Relaxed point defects in ThSr3Al8 (Pmma)

Each is one defect in a periodic cell, named by the atoms that it adds and removes. Nearby atoms may have rearranged, and its site needn't be the most stable one. Unless it was free, the lattice is the bulk crystal's, which may come from another functional.

One interstitial N atom (Al32NSr12Th4), relaxed in r2SCAN with the lattice free:
49
Lattice="4.7139 -15.5307 0.021 0.0357 -15.5307 8.0895 0 -31.0614 0" pbc="T T T"
Al 1.189 -36.268 0.72
Al 1.185 -28.812 0.714
Al 1.181 -25.844 0.707
Al 1.177 -20.736 0.696
Al 1.124 -17.73 0.719
Al 1.186 -13.273 0.716
Al 1.177 -10.32 0.704
Al 1.4 -33.406 0.864
Th 3.53 -15.599 1.498
Sr 3.548 -38.829 1.617
Th 3.609 -31.025 1.631
Sr 3.548 -23.3 1.608
Sr 3.539 -42.75 2.418
Sr 3.539 -27.217 2.432
Sr 3.526 -19.349 2.393
Sr 3.591 -34.916 2.487
Al 1.194 -40.273 3.323
Al 1.188 -37.405 3.323
Al 1.191 -29.688 3.322
Al 1.195 -24.729 3.326
Al 1.202 -21.84 3.327
Al 1.213 -32.391 3.38
Al 1.201 -16.884 3.375
Al 1.186 -14.159 3.379
Al 3.551 -47.946 4.719
Al 3.567 -45.22 4.716
Al 3.54 -32.391 4.715
Al 3.558 -40.273 4.772
Al 3.565 -37.405 4.772
Al 3.562 -29.688 4.773
Al 3.557 -24.729 4.769
Al 3.551 -21.84 4.768
Sr 1.162 -34.916 5.608
Sr 1.213 -42.75 5.677
Sr 1.214 -27.217 5.663
Sr 1.227 -19.349 5.702
Sr 1.204 -38.829 6.477
Th 1.144 -31.025 6.464
Sr 1.205 -23.3 6.487
Th 1.222 -46.661 6.597
Al 3.353 -33.406 7.231
Al 3.575 -51.797 7.399
Al 3.629 -48.792 7.376
Al 3.567 -44.335 7.379
Al 3.575 -41.381 7.391
Al 3.564 -36.268 7.375
Al 3.568 -28.812 7.381
Al 3.571 -25.844 7.388
N 0.037 -16.996 8.082
